Relaxed surfaces of W17As2In (I4mm)

Miller indices refer to the conventional cell with roughly a = 3.2 Å, c = 66.7 Å. A slab's termination, or an adsorbate's site, needn't be the most stable one. Unless it was free, the lattice is the bulk crystal's, which may come from another functional.

A (001) slab (2 As, 1 In and 17 W atoms), relaxed in r2SCAN with the first 15 atoms held:
20
Lattice="3.1755 0 0 0 3.1755 0 0 0 45.6707" pbc="T T F"
W 1.588 1.588 11.877
W 0 0 13.448
W 1.588 1.588 15.036
W 0 0 16.613
W 1.588 1.588 18.198
W 0 0 19.779
W 1.588 1.588 21.361
W 0 0 22.945
W 1.588 1.588 24.522
W 0 0 26.11
W 1.588 1.588 27.685
W 0 0 29.273
W 1.588 1.588 30.843
W 0 0 32.413
W 1.588 1.588 33.977
As 0 0 7.388
W 1.588 1.588 8.758
W 0 0 10.303
As 0 0 35.406
In 0 0 38.277

A (001) slab (2 As, 1 In and 17 W atoms), relaxed in r2SCAN with the first 14 atoms held:
20
Lattice="3.1755 0 0 0 3.1755 0 0 0 45.4361" pbc="T T F"
W 1.588 1.588 12.994
W 0 0 14.564
W 1.588 1.588 16.135
W 0 0 17.723
W 1.588 1.588 19.3
W 0 0 20.885
W 1.588 1.588 22.466
W 0 0 24.048
W 1.588 1.588 25.632
W 0 0 27.209
W 1.588 1.588 28.797
W 0 0 30.372
W 1.588 1.588 31.96
W 0 0 33.53
In 0 0 7.79
As 1.588 1.588 10.071
W 0 0 11.397
W 1.588 1.588 35.105
W 0 0 36.649
As 1.588 1.588 38.02

A (110) slab (10 As, 5 In and 85 W atoms), relaxed in r2SCAN:
100
Lattice="4.4908 0 0 -2.2454 33.6178 0 0 0 23.7217" pbc="T T F"
As 2.246 13.232 6.757
As 0 20.375 6.791
W 0 0.003 7.417
W 2.245 1.555 7.422
W 0 3.103 7.42
W 2.245 4.652 7.431
W 0 6.187 7.415
W 2.245 7.743 7.429
W 0 9.261 7.438
W 2.246 10.736 7.418
W 0 12.279 7.446
W 2.245 21.367 7.427
W 0 22.902 7.406
W 2.245 24.374 7.431
W 0 25.888 7.426
W 2.245 27.439 7.416
W 0 28.973 7.43
W 2.245 30.521 7.422
W 0 32.069 7.422
In 2.247 17.522 7.816
As 0 13.873 9.525
As 2.245 19.796 9.549
W 0 21.16 9.544
W 2.245 0.001 9.602
W 0 1.554 9.603
W 2.245 3.103 9.606
W 0 4.663 9.608
W 2.245 6.213 9.605
W 0 7.781 9.621
W 2.246 9.321 9.627
W 0 10.894 9.604
W 2.246 12.458 9.566
W 2.245 22.724 9.594
W 0 24.293 9.623
W 2.245 25.838 9.622
W 0 27.404 9.606
W 2.245 28.957 9.609
W 0 30.517 9.608
W 2.245 32.066 9.603
In 0.001 16.726 9.87
W 0 0.002 11.861
W 2.245 1.558 11.861
W 0 3.109 11.861
W 2.245 4.672 11.861
W 0 6.221 11.861
W 2.246 7.8 11.861
W 0 9.361 11.861
W 2.246 10.941 11.861
W 0 12.506 11.861
As 2.246 13.832 11.861
In 2.247 16.735 11.861
As -0.001 19.775 11.861
W 2.245 21.118 11.861
W -0.001 22.667 11.861
W 2.245 24.254 11.861
W 0 25.821 11.861
W 2.245 27.401 11.861
W 0 28.95 11.861
W 2.245 30.513 11.861
W 0 32.065 11.861
In 0.001 16.726 13.851
W 2.245 0.001 14.119
W 0 1.554 14.119
W 2.245 3.103 14.116
W 0 4.663 14.114
W 2.245 6.213 14.117
W 0 7.781 14.101
W 2.246 9.321 14.095
W 0 10.894 14.118
W 2.245 22.724 14.127
W 0 24.293 14.099
W 2.245 25.838 14.099
W 0 27.404 14.116
W 2.245 28.957 14.113
W 0 30.517 14.114
W 2.245 32.066 14.118
W 2.246 12.458 14.156
As 0 13.873 14.197
As 2.245 19.796 14.172
W 0 21.16 14.178
In 2.247 17.522 15.906
W 0 0.003 16.304
W 2.245 1.555 16.3
W 0 3.103 16.302
W 2.245 4.652 16.291
W 0 6.187 16.307
W 2.245 7.743 16.292
W 0 9.261 16.284
W 2.246 10.736 16.303
W 0 12.279 16.276
W 2.245 21.367 16.294
W 0 22.902 16.315
W 2.245 24.374 16.29
W 0 25.888 16.296
W 2.245 27.439 16.305
W 0 28.973 16.291
W 2.245 30.521 16.3
W 0 32.069 16.3
As 0 20.375 16.931
As 2.246 13.232 16.965

A (114) slab (10 As, 5 In and 85 W atoms), relaxed in r2SCAN with the first 41 atoms held:
100
Lattice="4.4908 0 0 2.2454 33.9164 0 0 0 27.7381" pbc="T T F"
W 4.491 0.684 11.658
As 4.491 18.865 11.821
W 2.245 2.246 11.867
W 2.245 20.225 12.003
W 4.491 3.82 12.077
W 4.491 21.776 12.21
W 2.245 5.382 12.286
W 2.245 23.332 12.418
W 4.491 6.956 12.496
W 4.491 24.89 12.626
W 2.245 8.512 12.704
W 2.245 26.464 12.836
W 4.491 10.068 12.912
W 4.491 28.027 13.045
W 2.245 11.619 13.119
As 4.491 13.008 13.304
W 2.245 29.598 13.255
W 4.491 31.165 13.464
In 4.491 15.904 13.691
W 2.245 32.733 13.674
W 2.245 0.386 13.884
As 2.245 18.568 14.047
W 4.491 1.949 14.092
W 4.491 19.928 14.229
W 2.245 3.523 14.303
W 2.245 21.479 14.436
W 4.491 5.085 14.511
W 4.491 23.035 14.644
W 2.245 6.659 14.721
W 4.491 8.215 14.929
W 2.245 24.593 14.852
W 2.245 9.771 15.137
W 4.491 26.166 15.062
W 4.491 11.322 15.344
W 2.245 27.729 15.271
As 2.245 12.711 15.53
W 4.491 29.3 15.481
W 2.245 30.867 15.69
In 2.245 15.607 15.917
W 4.491 32.435 15.899
W 4.491 0.089 16.109
As 4.491 20.294 6.775
W 2.245 21.13 7.598
W 4.491 22.638 7.833
W 2.245 24.093 8.056
W 4.491 25.598 8.263
W 2.245 27.145 8.464
W 4.491 28.675 8.688
W 2.245 30.223 8.89
W 4.491 31.776 9.099
W 2.245 33.332 9.304
W 2.245 0.976 9.515
As 2.245 19.262 9.452
W 4.491 2.532 9.722
W 4.491 20.609 9.722
W 2.245 4.091 9.939
W 2.245 22.136 9.961
W 4.491 5.636 10.126
W 4.491 23.712 10.214
W 2.245 7.196 10.336
W 2.245 25.24 10.424
W 4.491 8.718 10.542
As 2.245 12.777 10.461
W 4.491 26.811 10.619
W 2.245 10.196 10.724
W 2.245 28.358 10.831
W 4.491 11.731 10.981
W 4.491 29.925 11.039
W 2.245 31.481 11.244
In 2.245 16.764 11.533
W 4.491 33.042 11.45
W 2.245 1.633 16.311
W 2.245 19.85 16.385
W 4.491 3.196 16.519
W 4.491 21.379 16.641
W 2.245 4.744 16.732
W 2.245 22.848 16.817
W 4.491 6.309 16.931
As 4.491 18.796 16.94
W 4.491 24.359 17.014
W 2.245 7.846 17.143
W 2.245 25.917 17.231
W 4.491 9.404 17.368
W 4.491 27.46 17.411
W 2.245 10.939 17.633
W 2.245 29.018 17.627
W 4.491 30.574 17.83
As 4.491 12.303 17.86
In 4.491 15.972 17.891
W 2.245 32.136 18.041
W 4.491 33.695 18.249
W 4.491 1.332 18.462
W 2.245 2.882 18.662
W 4.491 4.41 18.886
W 2.245 5.964 19.088
In 2.245 13.92 19.113
W 4.491 7.466 19.29
W 2.245 8.924 19.512
W 4.491 10.443 19.708
As 2.245 11.342 20.518

A (114) slab (10 As, 5 In and 85 W atoms), relaxed in r2SCAN with the first 42 atoms held:
100
Lattice="4.4908 0 0 2.2454 33.9164 0 0 0 27.3513" pbc="T T F"
W 4.491 33.03 11.448
In 2.245 16.202 11.466
W 4.491 0.684 11.658
As 4.491 18.865 11.821
W 2.245 2.246 11.867
W 2.245 20.225 12.003
W 4.491 3.82 12.077
W 4.491 21.776 12.21
W 2.245 5.382 12.286
W 2.245 23.332 12.418
W 4.491 6.956 12.496
W 4.491 24.89 12.626
W 2.245 8.512 12.704
W 2.245 26.464 12.836
W 4.491 10.068 12.912
W 4.491 28.027 13.045
W 2.245 11.619 13.119
As 4.491 13.008 13.304
W 2.245 29.598 13.255
W 4.491 31.165 13.464
In 4.491 15.904 13.691
W 2.245 32.733 13.674
W 2.245 0.386 13.884
As 2.245 18.568 14.047
W 4.491 1.949 14.092
W 4.491 19.928 14.229
W 2.245 3.523 14.303
W 2.245 21.479 14.436
W 4.491 5.085 14.511
W 4.491 23.035 14.644
W 2.245 6.659 14.721
W 4.491 8.215 14.929
W 2.245 24.593 14.852
W 2.245 9.771 15.137
W 4.491 26.166 15.062
W 4.491 11.322 15.344
W 2.245 27.729 15.271
As 2.245 12.711 15.53
W 4.491 29.3 15.481
W 2.245 30.867 15.69
In 2.245 15.607 15.917
W 4.491 32.435 15.899
As 4.491 20.173 6.88
W 2.245 21.111 7.636
W 4.491 22.626 7.823
W 2.245 24.088 8.049
W 4.491 25.589 8.256
W 2.245 27.141 8.462
In 4.491 17.577 8.594
W 4.491 28.669 8.687
W 2.245 30.221 8.89
W 4.491 31.774 9.1
W 2.245 33.335 9.307
W 2.245 0.979 9.519
As 2.245 19.278 9.518
W 4.491 2.538 9.722
W 4.491 20.622 9.714
W 2.245 4.096 9.938
W 2.245 22.157 9.97
W 4.491 5.636 10.12
W 4.491 23.705 10.2
W 2.245 7.195 10.333
W 2.245 25.244 10.415
W 4.491 8.711 10.532
As 2.245 12.796 10.494
W 4.491 26.806 10.617
W 2.245 10.188 10.716
W 2.245 28.358 10.83
W 4.491 11.716 10.977
W 4.491 29.921 11.038
W 2.245 31.477 11.243
W 4.491 0.073 16.106
W 2.245 1.627 16.31
W 2.245 19.833 16.377
W 4.491 3.193 16.519
W 4.491 21.37 16.633
W 2.245 4.737 16.73
W 2.245 22.841 16.813
W 4.491 6.308 16.927
As 4.491 18.779 16.887
W 4.491 24.359 17.015
W 2.245 7.831 17.129
W 2.245 25.916 17.224
W 4.491 9.403 17.378
W 4.491 27.462 17.412
W 2.245 10.926 17.605
W 2.245 29.019 17.627
In 4.491 15.242 17.796
W 4.491 30.574 17.832
As 4.491 12.311 17.887
W 2.245 32.132 18.043
W 4.491 33.69 18.251
W 4.491 1.325 18.458
W 2.245 2.876 18.659
W 4.491 4.409 18.881
W 2.245 5.966 19.081
W 4.491 7.48 19.285
W 2.245 8.941 19.507
W 4.491 10.463 19.726
As 2.245 11.279 20.572

A (112) slab (10 As, 5 In and 85 W atoms), relaxed in r2SCAN with the first 37 atoms held:
100
Lattice="4.4908 0 0 0 33.6927 0 0 0 25.7474" pbc="T T F"
W 0 1.137 10.827
W 2.245 2.71 10.933
W 0 4.295 11.038
W 2.245 5.867 11.143
W 0 7.451 11.249
W 2.245 9.018 11.354
W 0 10.584 11.458
W 2.245 12.145 11.563
As 0 13.544 11.656
In 0 16.459 11.851
As 2.245 19.14 12.03
W 0 20.509 12.121
W 2.245 22.07 12.226
W 0 23.636 12.33
W 2.245 25.205 12.435
W 0 26.789 12.541
W 2.245 28.362 12.646
W 0 29.944 12.752
W 2.245 31.521 12.857
W 0 33.1 12.962
W 2.245 0.987 13.068
W 0 2.561 13.173
W 2.245 4.145 13.279
W 0 5.717 13.384
W 2.245 7.301 13.49
W 0 8.868 13.594
W 2.245 10.434 13.699
W 0 11.995 13.803
As 2.245 13.394 13.897
In 2.245 16.309 14.091
As 0 18.99 14.27
W 2.245 20.359 14.362
W 0 21.92 14.466
W 2.245 23.487 14.571
W 0 25.055 14.675
W 2.245 26.639 14.781
W 0 28.213 14.886
As 2.245 20.18 6.968
W 0 21.105 7.691
W 2.245 22.631 7.801
W 0 24.101 7.927
W 2.245 25.619 8.034
W 0 27.178 8.135
In 0 16.997 8.177
W 2.245 28.723 8.256
W 0 30.283 8.356
W 2.245 31.846 8.46
W 0 33.413 8.563
W 2.245 1.292 8.671
W 0 2.858 8.772
As 2.245 13.136 8.847
W 2.245 4.427 8.885
W 0 5.971 8.964
W 2.245 7.542 9.076
W 0 9.066 9.173
W 2.245 10.547 9.261
W 0 12.08 9.416
As 0 19.385 9.674
W 2.245 20.745 9.815
In 2.245 15.808 9.904
W 0 22.3 9.961
W 2.245 23.87 10.105
W 0 25.412 10.21
W 2.245 26.988 10.305
W 0 28.549 10.414
W 2.245 30.124 10.519
W 0 31.69 10.62
W 2.245 33.26 10.723
W 2.245 29.797 14.987
W 0 31.365 15.096
W 2.245 32.938 15.201
W 0 0.817 15.305
W 2.245 2.383 15.406
W 0 3.962 15.511
W 2.245 5.518 15.619
W 0 7.101 15.713
W 2.245 8.636 15.816
W 0 10.236 15.962
W 2.245 11.763 16.087
As 0 13.147 16.287
In 0 16.84 16.253
W 0 20.424 16.524
W 2.245 21.97 16.672
W 0 23.445 16.754
W 2.245 24.97 16.852
W 0 26.532 16.959
W 2.245 28.084 17.039
As 2.245 19.392 17.064
W 0 29.65 17.151
W 2.245 31.215 17.253
W 0 32.786 17.36
W 2.245 0.661 17.463
W 0 2.226 17.569
W 2.245 3.786 17.668
W 0 5.331 17.788
W 2.245 6.894 17.887
W 0 8.416 17.987
W 2.245 9.888 18.116
W 0 11.417 18.245
As 2.245 12.292 19.027

A (116) slab (10 As, 5 In and 85 W atoms), relaxed in r2SCAN with the first 55 atoms held:
100
Lattice="4.4908 0 0 0 34.286 0 0 0 29.0496" pbc="T T F"
W 0 6.44 11.673
W 0 29.426 11.699
As 0 18.367 11.773
W 2.245 7.979 11.982
W 2.245 19.713 12.043
W 2.245 30.976 12.01
W 0 9.518 12.29
W 0 32.527 12.32
W 0 21.247 12.35
W 2.245 11.052 12.598
W 2.245 34.08 12.632
W 2.245 22.786 12.659
W 0 1.34 12.941
As 0 12.427 12.873
W 0 24.327 12.968
W 2.245 2.897 13.253
W 2.245 25.884 13.28
In 0 15.292 13.447
W 0 4.442 13.563
W 0 27.43 13.589
W 2.245 5.999 13.875
W 2.245 28.984 13.901
As 2.245 17.926 13.975
W 0 7.538 14.183
W 0 19.272 14.245
W 0 30.535 14.211
W 2.245 9.077 14.492
W 2.245 32.086 14.522
W 2.245 20.806 14.552
W 0 10.611 14.799
W 0 33.639 14.833
W 0 22.345 14.86
W 2.245 0.899 15.143
As 2.245 11.986 15.075
W 2.245 23.886 15.169
W 0 2.456 15.455
W 0 25.443 15.481
In 2.245 14.85 15.649
W 2.245 4.001 15.765
W 2.245 26.989 15.791
W 0 5.557 16.077
W 0 28.543 16.102
As 0 17.485 16.177
W 2.245 7.097 16.385
W 2.245 18.831 16.446
W 2.245 30.093 16.413
W 0 8.636 16.693
W 0 31.645 16.724
W 0 20.365 16.754
W 2.245 10.17 17.001
W 2.245 33.198 17.035
W 2.245 21.904 17.062
W 0 0.458 17.345
As 0 11.545 17.276
W 0 23.445 17.371
As 0 20.025 6.903
W 2.245 20.894 7.738
W 0 22.39 8.034
In 0 17.363 8.243
W 2.245 23.829 8.345
W 0 25.31 8.647
W 2.245 26.838 8.953
W 0 28.345 9.271
As 2.245 18.925 9.488
W 2.245 29.88 9.576
W 0 20.238 9.788
W 0 31.415 9.895
W 2.245 21.769 10.143
W 2.245 32.96 10.205
W 0 0.224 10.52
W 0 23.295 10.471
W 2.245 1.774 10.827
W 2.245 24.821 10.783
W 0 3.339 11.141
W 0 26.362 11.084
W 2.245 4.872 11.432
In 2.245 16.251 11.39
W 2.245 27.897 11.396
W 2.245 1.993 17.648
In 0 14.462 17.565
W 2.245 25.008 17.605
W 0 26.551 17.904
W 0 3.521 17.959
W 2.245 28.115 18.217
W 2.245 5.073 18.253
W 0 29.665 18.527
W 0 6.587 18.558
W 2.245 31.21 18.841
W 2.245 8.151 18.911
W 0 9.652 19.235
W 0 32.753 19.151
W 2.245 0.001 19.468
As 2.245 10.972 19.607
W 0 1.535 19.77
W 2.245 3.046 20.086
W 0 4.574 20.387
W 2.245 6.07 20.682
W 0 7.505 21.002
W 2.245 9.002 21.332
As 0 9.776 22.211

A (105) slab (8 As, 4 In and 68 W atoms), relaxed in r2SCAN with the first 30 atoms held:
80
Lattice="3.1755 0 0 -1.5878 34.5424 0 0 0 26.9186" pbc="T T F"
In 1.588 13.208 11.172
W 1.588 27.091 11.187
W 1.588 0.613 11.46
W 0 22.103 11.641
W 0 8.635 11.723
W 1.588 30.169 11.914
W 1.588 17.158 12.104
W 1.588 3.692 12.187
W 0 25.183 12.368
W 1.588 33.245 12.64
W 1.588 20.209 12.825
W 1.588 6.747 12.909
W 0 28.264 13.096
As 0 15.458 13.334
W 0 1.781 13.368
As 1.588 9.634 13.591
W 1.588 23.284 13.551
W 0 31.346 13.823
W 0 18.316 14.009
W 0 4.855 14.093
In 1.588 12.478 14.262
W 1.588 26.361 14.278
W 0 34.426 14.551
W 0 21.374 14.731
W 0 7.905 14.814
W 1.588 29.439 15.005
W 1.588 16.429 15.195
W 1.588 2.962 15.278
W 0 24.454 15.459
W 1.588 32.515 15.731
As 1.588 8.052 6.975
W 1.588 24.696 7.562
W 0 32.694 7.831
W 0 19.849 7.969
W 0 6.218 8.072
In 1.588 11.896 8.09
W 1.588 27.841 8.275
W 1.588 1.331 8.537
W 0 22.929 8.549
W 0 9.252 8.694
W 1.588 30.94 8.816
W 1.588 18.14 8.95
W 1.588 4.367 9.1
W 0 25.955 9.241
W 1.588 33.983 9.51
W 1.588 21.018 9.729
W 1.588 7.429 9.8
W 0 29 9.979
As 0 16.301 10.122
W 0 2.484 10.251
As 1.588 10.34 10.443
W 1.588 24.029 10.476
W 0 32.062 10.748
W 0 19.065 10.899
W 0 5.543 11.005
W 1.588 19.528 15.895
W 1.588 5.988 16.013
W 0 27.546 16.17
W 0 1.032 16.448
As 0 14.941 16.741
W 1.588 22.571 16.673
As 1.588 8.705 16.786
W 0 30.605 16.941
W 0 17.722 17.067
W 0 4.036 17.189
W 1.588 25.618 17.408
W 0 33.649 17.676
W 0 20.657 17.817
W 0 6.905 17.982
W 1.588 28.662 18.101
W 1.588 2.129 18.374
W 0 23.724 18.383
W 1.588 16.153 18.532
W 1.588 31.77 18.647
W 1.588 18.857 18.869
W 1.588 5.2 18.958
W 0 26.903 19.085
In 1.588 13.124 19.185
W 0 0.359 19.361
As 0 15.451 20.417

A (107) slab (8 As, 4 In and 68 W atoms), relaxed in r2SCAN with the first 33 atoms held:
80
Lattice="3.1755 0 0 -1.5878 35.4074 0 0 0 26.6496" pbc="T T F"
W 0 4.016 11.425
W 1.588 9.003 11.401
W 0 34.425 11.444
W 1.588 19.445 11.509
W 0 24.411 11.479
W 1.588 29.419 11.462
As 1.588 11.82 12.333
W 1.588 2.022 12.438
W 0 7.015 12.416
W 1.588 22.421 12.493
W 0 27.416 12.472
W 1.588 32.422 12.455
As 0 17.643 12.586
In 1.588 14.594 13.25
W 0 0.016 13.447
W 1.588 5.025 13.431
W 0 9.99 13.4
W 0 20.432 13.507
W 1.588 25.421 13.484
W 0 30.422 13.466
W 0 3.02 14.44
W 1.588 8.006 14.416
W 1.588 18.448 14.524
W 0 23.415 14.494
W 1.588 28.423 14.477
W 0 33.428 14.459
As 1.588 10.823 15.348
W 0 6.018 15.431
W 1.588 1.025 15.453
W 1.588 21.424 15.508
W 0 26.419 15.487
W 1.588 31.426 15.47
As 0 16.647 15.601
W 0 1.953 7.617
W 1.588 6.916 7.6
W 0 11.568 7.629
W 0 22.503 7.621
W 0 32.367 7.642
W 1.588 27.4 7.655
W 1.588 9.763 8.326
W 1.588 0.065 8.437
W 0 5.007 8.411
W 1.588 20.709 8.456
W 0 25.523 8.476
W 1.588 30.484 8.456
As 1.588 12.886 9.217
W 1.588 3.021 9.413
W 1.588 33.44 9.43
W 0 7.936 9.456
As 0 18.777 9.455
W 1.588 23.511 9.48
W 0 28.458 9.451
W 0 11.043 10.317
In 1.588 15.716 10.252
W 0 1.013 10.447
W 1.588 5.987 10.436
W 0 21.457 10.472
W 1.588 26.444 10.486
W 0 31.426 10.471
W 1.588 3.96 16.428
W 0 8.974 16.446
W 0 19.475 16.519
W 1.588 24.409 16.524
W 0 29.407 16.494
W 1.588 34.403 16.477
W 0 1.933 17.464
W 1.588 6.784 17.451
W 0 22.367 17.504
W 1.588 27.371 17.493
W 0 32.366 17.471
In 1.588 14.641 17.607
W 1.588 17.59 17.55
In 1.588 11.685 18.024
W 1.588 0.06 18.275
W 0 4.918 18.269
W 1.588 20.47 18.337
W 0 25.492 18.308
W 1.588 30.481 18.286
As 1.588 9.011 18.591
As 0 16.546 19.282
